Relaxed surfaces of Ga2Zn2S5 (P1)

Miller indices refer to the conventional cell with roughly a = 6.5 Å, b = 5.3 Å, c = 11.8 Å, alpha = 90.0°, beta = 90.4°, gamma = 66.0°. A slab's termination, or an adsorbate's site, needn't be the most stable one. Unless it was free, the lattice is the bulk crystal's, which may come from another functional.

A (11-1) slab (12 Ga, 30 S and 12 Zn atoms), relaxed in r2SCAN with the first 21 atoms held:
54
Lattice="6.5073 0 0 -2.2305 12.7443 0 0 0 27.4053" pbc="T T F"
S 2.158 12.286 11.446
S 3.223 6.119 11.482
Zn 3.227 1.653 11.794
S 1.015 1.135 12.339
S 0.036 7.65 12.33
Ga -1.127 9.572 12.555
Zn -0.094 3.156 12.679
S 3.201 9.197 13.237
S 4.313 2.798 13.416
Zn 3.279 4.808 13.418
Ga 2.112 11.224 13.428
S 1.084 4.508 14.171
S -0.046 10.823 14.183
Ga 1.106 0.177 14.336
Zn 0.066 6.55 14.426
S 3.161 12.536 15.03
S 4.347 6.182 15.08
Ga 3.208 8.137 15.354
S 2.239 1.357 15.923
S 1.073 7.933 15.959
Zn 1.077 3.468 16.27
S 4.349 10.462 6.93
Zn 3.316 12.297 7.645
S 2.156 5.84 7.715
S 0.011 1.596 7.755
S 1.032 12.065 7.9
Zn 2.115 1.202 8.404
Ga 1.15 7.499 8.583
S -1.108 7.349 8.737
Ga 4.366 9.438 8.838
Zn 5.478 2.877 9.254
S 3.244 2.724 9.647
Zn 2.283 4.87 9.792
S 2.213 9.067 9.783
Ga 1.023 11.059 9.921
S -1.172 10.717 10.533
S 0.041 4.389 10.575
Ga 5.337 6.352 10.9
S 5.346 3.131 16.734
S 4.398 9.433 16.791
Ga 3.212 11.295 17.035
Zn 4.228 5.148 17.362
S 1.01 11.012 17.571
S 2.111 4.615 17.91
Ga 2.153 0.301 17.951
Zn 1.051 6.624 18.036
Ga 5.028 1.712 18.317
S 4.218 12.665 18.62
S -1.087 6.387 18.801
Zn 4.374 8.38 19.062
Ga 0.741 9.598 19.433
S 3.239 1.431 19.538
S 2.166 7.981 19.664
S -1.125 9.974 20.374

A (11-1) slab (12 Ga, 30 S and 12 Zn atoms), relaxed in r2SCAN with the first 18 atoms held:
54
Lattice="6.5073 0 0 -2.2305 12.7443 0 0 0 26.8326" pbc="T T F"
S 0.036 7.65 11.446
S 1.015 1.135 11.455
Ga -1.127 9.572 11.671
Zn -0.094 3.156 11.795
S 3.201 9.197 12.353
S 4.313 2.798 12.532
Zn 3.279 4.808 12.534
Ga 2.112 11.224 12.544
S 1.084 4.508 13.287
S -0.046 10.823 13.299
Ga 1.106 0.177 13.452
Zn 0.066 6.55 13.542
S 3.161 12.536 14.146
S 4.347 6.182 14.197
Ga 3.208 8.137 14.47
S 2.239 1.357 15.039
S 1.073 7.933 15.075
Zn 1.077 3.468 15.386
S 2.437 5.815 6.852
S 6.016 1.157 7.041
S 0.039 11.463 6.989
Zn 1.578 0.973 7.652
Ga 1.645 7.596 7.688
S -0.655 7.682 7.858
Ga -1.414 9.856 8.013
S 2.726 9.528 8.133
Zn 5.284 2.733 8.34
S 2.999 2.473 8.716
Zn 2.194 4.667 8.835
Ga 1.203 11.174 8.96
S -0.084 4.353 9.582
S -0.97 10.919 9.919
Ga 5.347 6.364 9.958
S 3.198 6.044 10.459
S 2.291 12.365 10.51
Zn 3.2 1.649 10.96
S 4.408 9.404 15.917
S 5.407 2.983 16.004
Ga 3.273 11.346 16.186
Zn 4.422 5 16.409
S 1.062 11.023 16.699
S 2.168 4.722 16.993
Ga 2.189 0.349 17.123
Zn 1.23 6.832 17.072
S 4.284 12.607 17.739
S -0.932 6.358 17.856
Ga 5.283 1.925 18.079
Zn 4.461 8.447 18.2
Zn 0.396 4.494 18.569
Ga 0.859 9.689 18.553
S 3.185 1.462 18.709
S 2.27 8.01 18.802
S -0.968 9.82 19.634
S -0.196 2.838 19.809

A (112) slab (12 Ga, 30 S and 12 Zn atoms), relaxed in r2SCAN with the first 26 atoms held:
54
Lattice="6.5073 0 0 -2.2879 15.2855 0 0 0 25.1263" pbc="T T F"
S -0.023 2.203 10.692
Ga 2.135 3.057 10.684
S 2.181 5.306 10.671
S 4.255 8.196 10.739
Zn -0.151 9.015 10.702
S -0.068 11.417 10.776
Zn 2.159 12.167 10.786
S 2.128 14.534 10.751
S 5.315 5.282 12.497
Zn 3.222 9.154 12.506
S -1.213 14.476 12.544
Ga 0.965 15.254 12.547
S 3.185 2.276 12.601
Ga 5.406 3.071 12.609
S 1.026 8.35 12.602
Ga -1.206 12.11 12.624
Zn 1.02 6.009 12.691
S 3.166 11.481 12.733
S 0.032 2.24 14.403
Zn 4.206 5.949 14.435
S 2.046 14.422 14.424
Ga 4.205 15.277 14.416
S 2.105 5.13 14.472
S 4.29 8.351 14.508
Zn 0.009 9.101 14.518
S -0.021 11.468 14.484
S -0.155 11.137 6.846
S 0.038 2.277 6.948
S 2.007 14.527 7.013
Zn 1.601 12.301 7.318
Zn 6.32 0.172 7.545
Zn -1.12 12.133 8.548
S 5.268 5.299 8.578
Ga 5.494 3.061 8.677
S 0.889 8.262 8.743
S 3.237 2.285 8.831
S 3.151 11.399 8.841
Ga 0.915 15.235 8.851
S -1.163 14.409 9.044
Ga 0.622 6.108 9.272
Zn 2.898 9.187 9.266
Zn 5.011 3.141 15.941
Zn 0.742 6.079 15.898
Ga 2.87 9.216 15.946
Ga 3.327 0.11 16.34
Ga -1.089 12.239 16.321
S -1.212 14.535 16.334
S 5.237 5.341 16.468
S 0.969 8.339 16.54
S 3.115 2.252 16.614
S 3.269 11.313 16.593
Ga 1.688 12.481 17.782
S 2.173 14.531 18.119
S -0.147 11.422 18.189

A (-122) slab (24 Ga, 60 S and 24 Zn atoms), relaxed in r2SCAN with the first 36 atoms held:
108
Lattice="12.9431 0 0 4.406 15.2861 0 0 0 23.4687" pbc="T T F"
Zn 5.351 3.103 10.723
S 13.966 3.826 10.728
Ga 9.639 0.026 10.778
S 5.341 0.697 10.808
S 11.822 0.775 10.849
Ga 11.839 3.096 10.789
Zn 7.53 6.005 10.759
Ga 14.052 6.102 10.802
S 9.749 6.827 10.752
S 3.15 6.965 10.81
Ga 9.63 9.119 10.84
S 5.225 9.863 10.825
S 11.84 9.968 10.79
S 7.553 12.962 10.799
S 13.974 12.993 10.79
Zn 3.039 0.005 10.86
S 7.605 3.711 10.87
Zn 5.367 12.121 10.865
Zn 6.473 9.23 12.599
S 15.087 9.953 12.604
Zn 8.652 12.131 12.635
S 10.871 12.954 12.628
S 1.941 0.704 12.701
S 8.556 0.809 12.666
Zn 2.083 2.962 12.741
S 4.269 3.803 12.676
S 10.69 3.834 12.666
Zn 4.161 6.132 12.736
Ga 10.761 6.153 12.654
S 6.462 6.824 12.685
S 12.944 6.902 12.725
Ga 12.961 9.222 12.666
S 8.727 9.838 12.746
Ga 15.174 12.229 12.678
S 4.272 13.092 12.686
Ga 10.752 15.246 12.716
S 13.619 4.117 6.333
S 9.581 6.897 6.291
S 7.512 12.844 6.813
S 5.38 0.676 6.897
S 5.304 9.855 6.943
S 11.902 0.803 6.967
S 7.656 3.692 6.999
S 3.126 6.855 6.964
S 11.889 9.853 7.044
S 14.015 12.903 6.974
Zn 7.893 5.969 7.318
Zn 9.773 8.766 7.33
Ga 12.131 2.895 7.428
Ga 14.107 5.933 7.406
Zn 7.788 14.933 7.4
Zn 5.58 2.813 7.496
Ga 3.486 9.008 7.609
Ga 12.104 12.068 7.611
Zn 8.466 12.309 8.71
Ga 15.125 12.395 8.845
S 4.34 12.984 8.813
Zn 10.821 15.233 8.792
Ga 17.336 15.272 8.827
S 8.657 0.702 8.859
S 2.061 0.836 8.909
Ga 8.537 2.978 8.946
S 4.093 3.725 8.892
S 10.757 3.93 8.941
S 6.462 6.857 8.901
Zn 6.308 9.248 8.926
Ga 12.94 9.17 8.928
S 8.617 9.869 8.944
Zn 4.334 5.948 9.032
S 12.773 6.848 8.975
S 15.06 9.976 9.116
S 10.754 12.926 9.054
S 7.504 3.856 14.405
Zn 3.194 0.059 14.539
S 11.815 0.748 14.461
Ga 11.977 2.964 14.472
S 9.682 7.008 14.509
S 5.344 9.934 14.532
S 11.777 9.889 14.499
Ga 9.649 -0.001 14.571
S 5.452 0.663 14.639
Zn 5.25 2.941 14.62
S 13.927 4.004 14.585
Ga 7.468 6.122 14.603
S 3.03 6.863 14.578
Ga 11.838 12.336 14.594
S 7.554 12.905 14.57
S 14.063 12.98 14.628
Zn 3.15 9.156 14.714
Zn 5.162 12.278 14.733
Ga 8.812 2.862 15.84
Zn 2.37 2.872 16.019
Zn 4.486 5.928 15.962
Ga 10.993 6.074 16.061
Ga 13.177 9.01 16.101
Zn 6.697 9.159 16.136
Ga 8.856 11.895 16.115
Zn 4.717 14.969 16.106
S 10.797 3.85 16.437
S 8.664 0.806 16.451
S 6.571 6.849 16.507
S 10.861 12.74 16.532
S 2.229 0.73 16.568
S 4.363 3.778 16.583
S 15.024 9.908 16.609
S 4.164 12.943 16.591
S 12.514 7.126 17.147
S 8.383 10.086 17.193

A (32-2) slab (24 Ga, 60 S and 24 Zn atoms), relaxed in r2SCAN with the first 36 atoms held:
108
Lattice="12.938 0 0 4.4017 15.2945 0 0 0 23.5179" pbc="T T F"
Ga 9.623 0.011 10.746
Zn 5.292 3.028 10.725
Ga 11.814 3.072 10.722
Ga 14.044 6.106 10.742
S 14.047 8.466 10.747
S 5.345 14.615 10.731
Zn 3.125 0.131 10.838
S 9.629 2.324 10.751
S 5.375 5.365 10.797
S 11.791 5.392 10.801
S 7.584 8.411 10.816
Ga 9.706 9.241 10.848
S 16.132 11.439 10.77
S 9.873 11.463 10.8
S 11.931 14.461 10.769
S 3.134 2.385 10.92
Zn 7.562 6.062 10.85
Zn 5.474 12.286 10.874
S 12.925 2.337 12.623
S 2.072 5.309 12.646
S 10.809 8.332 12.645
S 4.223 8.486 12.608
Ga 12.903 9.176 12.622
S 12.909 11.49 12.627
Zn 8.572 12.193 12.601
Ga 15.094 12.237 12.598
Ga 17.324 15.272 12.618
S 6.462 2.282 12.692
Ga 8.584 3.112 12.724
S 8.751 5.334 12.676
Zn 4.352 6.157 12.75
Zn 6.405 9.297 12.715
S 8.655 14.531 12.673
S 15.071 14.557 12.677
Zn 10.842 15.227 12.727
S 6.414 11.55 12.796
S 9.945 2.046 6.296
S 5.576 14.51 6.32
S 3.104 2.424 6.925
S 11.635 5.342 6.898
S 7.692 8.418 6.896
S 13.895 8.573 6.89
S 9.791 11.577 6.859
S 5.371 5.398 6.95
S 16.127 11.633 6.998
S 11.914 14.575 7.034
Zn 2.853 0.208 7.271
Zn 5.283 12.629 7.338
Ga 9.532 0.227 7.382
Ga 11.484 3.235 7.402
Zn 5.098 3.217 7.496
Ga 7.282 6.408 7.472
Zn 2.948 9.344 7.531
Ga 11.625 12.325 7.579
Zn 6.5 9.165 8.691
S 2.039 5.452 8.833
Ga 10.747 6.136 8.808
Ga 12.946 9.046 8.771
S 12.802 2.202 8.895
S 6.639 2.321 8.898
Zn 2.222 3.146 8.949
S 8.627 5.25 8.903
Zn 4.226 6.233 8.893
S 10.725 8.442 8.858
S 6.514 11.518 8.901
Zn 8.752 12.097 8.853
Ga 15.139 12.213 8.888
S 8.676 14.537 8.922
S 15.254 14.6 8.935
Ga 6.355 0.124 9.007
S 4.349 8.494 9.016
S 12.967 11.473 9.123
Ga 11.708 3.112 14.432
S 11.79 5.366 14.368
S 16.229 11.578 14.449
S 9.677 2.143 14.522
S 3.23 2.233 14.459
Zn 7.407 6.123 14.528
Ga 14.029 6.189 14.493
S 5.375 14.411 14.486
S 12.065 14.495 14.543
S 7.53 8.448 14.592
S 13.966 8.474 14.556
Ga 3.358 9.037 14.589
S 9.767 11.462 14.582
Zn 5.382 3.186 14.724
S 5.268 5.425 14.711
Zn 9.748 9.113 14.688
Ga 11.91 12.233 14.663
Zn 7.66 15.208 14.684
Ga 1.925 3.313 15.773
Ga 12.608 0.042 15.99
Zn 6.172 0.085 16.014
Zn 8.317 3.213 16.049
Ga 10.452 6.351 15.962
Ga 14.889 12.46 16.019
Zn 6.216 9.516 16.265
Zn 8.405 12.256 16.338
S 12.806 2.298 16.355
S 1.897 5.367 16.436
S 10.949 8.346 16.474
S 12.972 11.579 16.538
S 6.404 2.254 16.604
S 8.58 5.372 16.566
S 4.112 8.761 16.58
S 8.6 14.514 16.626
S 15.417 14.363 17.077
S 6.945 11.176 17.48
